Relaxed surfaces of NaV2O4 (Pmmn)

Miller indices refer to the conventional cell with roughly a = 5.8 Å, b = 11.3 Å, c = 5.0 Å. A slab's termination, or an adsorbate's site, needn't be the most stable one. Unless it was free, the lattice is the bulk crystal's, which may come from another functional.

A (001) slab (8 Na, 32 O and 16 V atoms, net moment 24 μB), relaxed in r2SCAN+U:
56
Lattice="5.9813 0 0 0 11.267 0 0 0 26.5061" pbc="T T F"
O 4.369 5.021 6.207
O 1.464 4.757 6.277
V 2.907 5.446 7.045
V 5.959 5.616 7.125
Na 1.418 2.835 7.741
O 1.495 6.595 7.986
O 4.415 6.726 7.993
O 0.03 1.044 8.609
O 2.904 1.076 8.61
O 2.988 4.589 8.732
O 5.929 4.615 8.784
V 1.476 0.386 9.396
V 4.46 11.25 9.373
V 4.485 5.81 9.497
Na 4.434 2.853 9.683
V 1.472 5.598 9.671
Na 1.476 8.497 9.667
O 2.91 10.272 10.097
O 5.97 10.262 10.143
O 2.952 6.699 10.403
O 5.98 6.743 10.35
O 4.437 0.947 11.073
O 4.477 4.673 11.136
O 1.454 1.028 11.153
O 1.455 4.518 11.198
Na 4.459 8.462 11.232
V 2.959 11.248 11.922
V 5.928 11.228 11.948
V 0.009 5.634 12.028
V 2.999 5.579 12.047
Na 1.479 2.801 12.745
O 4.426 10.207 12.777
O 1.488 6.56 12.907
O 4.53 6.662 12.865
O 1.469 10.273 12.878
O 0.005 1.053 13.677
O 3.028 1.091 13.656
O 3.03 4.588 13.786
O 5.956 4.605 13.829
Na 4.496 2.836 14.115
Na 1.608 8.441 14.262
V 1.591 0.151 14.405
V 4.543 11.209 14.43
V 1.523 5.574 14.597
V 4.541 5.941 14.58
O 0.066 10.049 15.309
O 2.989 10.16 15.278
O 3.091 6.585 15.381
O 5.968 6.595 15.41
O 1.432 0.91 16.031
O 4.482 0.868 16.197
Na 4.53 8.252 16.388
V 5.98 11.017 16.763
V 3.044 10.939 16.978
O 4.507 10.176 17.692
O 1.562 10.505 17.8

A (001) slab with H added as an adsorbate (1 H, 8 Na, 32 O and 16 V atoms, net moment 25 μB), relaxed in r2SCAN+U with the first 17 atoms held:
57
Lattice="5.9813 0 0 0 11.267 0 0 0 26.5061" pbc="T T F"
O 4.369 5.021 6.207
O 1.464 4.757 6.277
V 2.907 5.446 7.045
V 5.959 5.616 7.125
Na 1.418 2.835 7.741
O 1.495 6.595 7.986
O 4.415 6.726 7.993
O 0.03 1.044 8.609
O 2.904 1.076 8.61
O 2.988 4.589 8.732
O 5.929 4.615 8.784
V 1.476 0.386 9.396
V 4.46 11.25 9.373
V 4.485 5.81 9.497
Na 4.434 2.853 9.683
V 1.472 5.598 9.671
Na 1.476 8.497 9.667
O 2.924 10.269 10.12
O 5.972 10.255 10.107
O 2.957 6.691 10.407
O 5.979 6.741 10.353
O 4.422 0.943 11.089
O 1.471 1.02 11.149
O 4.489 4.663 11.138
O 1.459 4.513 11.193
Na 4.469 8.457 11.245
V 5.933 11.211 11.922
V 0.023 5.629 12.024
V 3.009 5.567 12.047
V 2.959 11.2 11.952
Na 1.484 2.779 12.713
O 1.482 10.228 12.78
O 4.454 10.208 12.794
O 1.502 6.556 12.904
O 4.546 6.642 12.873
O 0.074 1.023 13.681
O 3.006 1.064 13.683
Na 4.522 2.806 13.828
O 0.003 4.58 13.815
O 3.042 4.557 13.771
Na 1.633 8.453 14.263
V 1.624 0.075 14.389
V 4.599 11.18 14.504
V 1.547 5.571 14.589
V 4.566 5.902 14.58
O 0.25 10.182 15.301
O 3.033 10.176 15.328
O 0.017 6.562 15.406
O 3.12 6.556 15.369
H 1.486 2.011 16.125
O 1.594 1.057 16.152
O 4.551 0.831 16.308
Na 4.654 8.298 16.296
V 0.083 11.062 16.98
V 3.176 10.89 17.098
O 4.545 10.043 17.773
O 1.677 10.631 17.961

A (001) slab with H added as an adsorbate (1 H, 8 Na, 32 O and 16 V atoms, net moment 25 μB), relaxed in r2SCAN+U with the first 17 atoms held:
57
Lattice="5.9813 0 0 0 11.267 0 0 0 26.5061" pbc="T T F"
O 4.369 5.021 6.207
O 1.464 4.757 6.277
V 2.907 5.446 7.045
V 5.959 5.616 7.125
Na 1.418 2.835 7.741
O 1.495 6.595 7.986
O 4.415 6.726 7.993
O 0.03 1.044 8.609
O 2.904 1.076 8.61
O 2.988 4.589 8.732
O 5.929 4.615 8.784
V 1.476 0.386 9.396
V 4.46 11.25 9.373
V 4.485 5.81 9.497
Na 4.434 2.853 9.683
V 1.472 5.598 9.671
Na 1.476 8.497 9.667
O 0.005 10.255 10.092
O 2.942 10.263 10.127
O 2.962 6.686 10.413
O 5.972 6.738 10.362
O 4.43 0.957 11.105
O 4.486 4.632 11.14
O 1.487 1.013 11.153
O 1.454 4.495 11.186
Na 4.468 8.436 11.272
V 5.946 11.19 11.916
V 0.023 5.604 12.016
V 2.998 5.552 12.044
V 2.964 11.173 11.962
O 1.505 10.193 12.747
Na 1.509 2.759 12.759
O 4.468 10.203 12.79
O 1.498 6.528 12.91
O 4.545 6.592 12.89
Na 4.532 2.772 13.221
O 0.088 1.004 13.667
O 3.024 1.049 13.667
O 3.039 4.486 13.714
O 0.011 4.506 13.753
Na 1.624 8.418 14.249
V 1.637 0.03 14.393
V 4.603 11.207 14.515
V 1.544 5.499 14.573
V 4.562 5.774 14.567
O 0.24 10.136 15.264
O 3.03 10.123 15.295
O 0.012 6.431 15.407
O 3.124 6.43 15.369
O 1.602 0.968 16.177
H 1.531 1.926 16.193
Na 4.652 8.206 16.232
O 4.545 0.734 16.342
V 0.083 10.954 16.971
V 3.172 10.773 17.088
O 4.547 9.912 17.738
O 1.671 10.484 17.941

A (001) slab with H added as an adsorbate (1 H, 8 Na, 32 O and 16 V atoms, net moment 25 μB), relaxed in r2SCAN+U with the first 17 atoms held:
57
Lattice="5.9813 0 0 0 11.267 0 0 0 26.5061" pbc="T T F"
O 4.369 5.021 6.207
O 1.464 4.757 6.277
V 2.907 5.446 7.045
V 5.959 5.616 7.125
Na 1.418 2.835 7.741
O 1.495 6.595 7.986
O 4.415 6.726 7.993
O 0.03 1.044 8.609
O 2.904 1.076 8.61
O 2.988 4.589 8.732
O 5.929 4.615 8.784
V 1.476 0.386 9.396
V 4.46 11.25 9.373
V 4.485 5.81 9.497
Na 4.434 2.853 9.683
V 1.472 5.598 9.671
Na 1.476 8.497 9.667
O 2.909 10.269 10.083
O 5.963 10.256 10.139
O 2.961 6.69 10.41
O 5.973 6.736 10.361
O 4.451 0.968 11.097
O 4.476 4.63 11.139
O 1.436 1.029 11.158
O 1.452 4.495 11.187
Na 4.461 8.448 11.243
V 2.938 11.224 11.922
V 0.014 5.6 12.02
V 2.987 5.559 12.042
V 5.944 11.202 11.963
Na 1.476 2.757 12.816
O 4.429 10.194 12.76
O 1.49 6.527 12.915
O 4.531 6.591 12.893
O 1.476 10.258 12.881
Na 4.474 2.763 13.115
O 2.937 1.039 13.687
O 5.953 1.03 13.745
O 3.028 4.485 13.705
O 5.972 4.501 13.755
Na 1.487 8.425 14.238
V 4.472 11.151 14.418
V 1.483 0.088 14.496
V 1.534 5.493 14.578
V 4.552 5.76 14.568
O 0.04 10.068 15.264
O 2.998 10.063 15.283
O 3.115 6.396 15.392
O 5.978 6.442 15.398
Na 4.537 8.25 16.13
O 1.584 0.725 16.213
O 4.467 0.844 16.311
H 4.32 1.792 16.288
V 2.896 10.696 17.047
V 0.03 10.856 16.967
O 4.391 10.037 17.675
O 1.478 10.11 17.899

A (001) slab with H added as an adsorbate (1 H, 8 Na, 32 O and 16 V atoms, net moment 25 μB), relaxed in r2SCAN+U with the first 17 atoms held:
57
Lattice="5.9813 0 0 0 11.267 0 0 0 26.5061" pbc="T T F"
O 4.369 5.021 6.207
O 1.464 4.757 6.277
V 2.907 5.446 7.045
V 5.959 5.616 7.125
Na 1.418 2.835 7.741
O 1.495 6.595 7.986
O 4.415 6.726 7.993
O 0.03 1.044 8.609
O 2.904 1.076 8.61
O 2.988 4.589 8.732
O 5.929 4.615 8.784
V 1.476 0.386 9.396
V 4.46 11.25 9.373
V 4.485 5.81 9.497
Na 4.434 2.853 9.683
V 1.472 5.598 9.671
Na 1.476 8.497 9.667
O 2.908 10.271 10.092
O 5.968 10.259 10.141
O 2.953 6.699 10.403
O 5.979 6.74 10.352
O 4.438 0.948 11.076
O 4.473 4.668 11.136
O 1.45 1.03 11.154
O 1.456 4.515 11.196
Na 4.463 8.463 11.221
V 2.952 11.242 11.922
V 5.931 11.226 11.949
V 0.004 5.623 12.023
V 2.994 5.581 12.044
Na 1.477 2.785 12.755
O 4.428 10.198 12.765
O 1.481 6.553 12.906
O 4.524 6.653 12.87
O 1.463 10.273 12.88
O 0.01 1.041 13.695
O 3.012 1.072 13.676
O 3.025 4.579 13.782
O 5.954 4.587 13.807
Na 4.493 2.823 13.969
Na 1.563 8.434 14.226
V 1.585 0.123 14.446
V 4.545 11.187 14.413
V 1.506 5.561 14.593
V 4.517 5.914 14.578
O 0.06 10.004 15.314
O 2.991 10.14 15.264
O 3.068 6.57 15.379
O 5.943 6.564 15.41
O 1.423 0.829 16.1
O 4.51 0.851 16.242
Na 4.467 8.311 16.254
V 5.915 10.95 16.793
V 3.064 11.032 16.916
O 4.556 10.124 17.729
O 1.446 10.578 18.037
H 1.386 9.988 18.792

A (001) slab with H added as an adsorbate (1 H, 8 Na, 32 O and 16 V atoms, net moment 25 μB), relaxed in r2SCAN+U with the first 17 atoms held:
57
Lattice="5.9813 0 0 0 11.267 0 0 0 26.5061" pbc="T T F"
O 4.369 5.021 6.207
O 1.464 4.757 6.277
V 2.907 5.446 7.045
V 5.959 5.616 7.125
Na 1.418 2.835 7.741
O 1.495 6.595 7.986
O 4.415 6.726 7.993
O 0.03 1.044 8.609
O 2.904 1.076 8.61
O 2.988 4.589 8.732
O 5.929 4.615 8.784
V 1.476 0.386 9.396
V 4.46 11.25 9.373
V 4.485 5.81 9.497
Na 4.434 2.853 9.683
V 1.472 5.598 9.671
Na 1.476 8.497 9.667
O 2.922 10.268 10.099
O 5.971 10.258 10.131
O 2.959 6.691 10.41
O 5.969 6.74 10.362
O 4.439 0.968 11.091
O 4.476 4.634 11.14
O 1.468 1.01 11.161
O 1.447 4.495 11.19
Na 4.446 8.44 11.263
V 2.97 11.224 11.938
V 5.94 11.188 11.941
V 0.014 5.605 12.012
V 2.984 5.562 12.042
Na 1.495 2.764 12.816
O 1.488 10.192 12.826
O 4.446 10.208 12.782
O 1.481 6.531 12.908
O 4.536 6.598 12.888
Na 4.501 2.791 13.161
O 0.008 1.024 13.65
O 3.011 1.061 13.661
O 3.026 4.495 13.705
O 5.972 4.509 13.739
Na 1.526 8.395 14.264
V 1.548 0.054 14.353
V 4.527 11.218 14.48
V 1.524 5.488 14.57
V 4.54 5.768 14.563
O 2.98 10.101 15.247
O 0.072 10.057 15.275
O 3.097 6.435 15.361
O 5.968 6.439 15.394
O 1.464 0.814 16.033
Na 4.529 8.296 16.026
O 4.535 0.719 16.394
V 0.103 10.984 16.867
V 2.956 10.969 16.913
O 4.52 9.833 17.719
O 1.374 10.542 17.988
H 4.58 9.616 18.652

A (001) slab (8 Na, 32 O and 16 V atoms, net moment 24 μB), relaxed in r2SCAN+U with the first 17 atoms held:
56
Lattice="5.9813 0 0 0 11.267 0 0 0 26.5061" pbc="T T F"
O 4.369 5.021 6.207
O 1.464 4.757 6.277
V 2.907 5.446 7.045
V 5.959 5.616 7.125
Na 1.418 2.835 7.741
O 1.495 6.595 7.986
O 4.415 6.726 7.993
O 0.03 1.044 8.609
O 2.904 1.076 8.61
O 2.988 4.589 8.732
O 5.929 4.615 8.784
V 1.476 0.386 9.396
V 4.46 11.25 9.373
V 4.485 5.81 9.497
Na 4.434 2.853 9.683
V 1.472 5.598 9.671
Na 1.476 8.497 9.667
O 2.914 10.271 10.096
O 5.966 10.256 10.134
O 2.959 6.692 10.409
O 5.97 6.741 10.36
O 4.447 0.965 11.092
O 4.477 4.637 11.141
O 1.453 1.012 11.161
O 1.448 4.497 11.192
Na 4.456 8.441 11.258
V 2.958 11.224 11.929
V 0.017 5.61 12.013
V 2.987 5.565 12.041
V 5.937 11.194 11.95
Na 1.488 2.773 12.809
O 1.479 10.216 12.847
O 4.433 10.21 12.782
O 1.486 6.536 12.908
O 4.537 6.605 12.883
Na 4.496 2.8 13.214
O 0.001 1.035 13.678
O 2.993 1.06 13.662
O 3.028 4.505 13.709
O 5.974 4.52 13.747
Na 1.537 8.403 14.265
V 1.538 0.077 14.39
V 4.515 11.217 14.46
V 1.529 5.498 14.574
V 4.546 5.786 14.563
O 0.039 10.049 15.231
O 2.978 10.092 15.257
O 3.104 6.445 15.364
O 5.974 6.456 15.395
O 1.454 0.771 16.072
Na 4.558 8.239 16.16
O 4.467 0.755 16.29
V 5.926 10.985 16.813
V 2.933 10.775 17.002
O 4.362 10.01 17.655
O 1.374 10.358 17.826
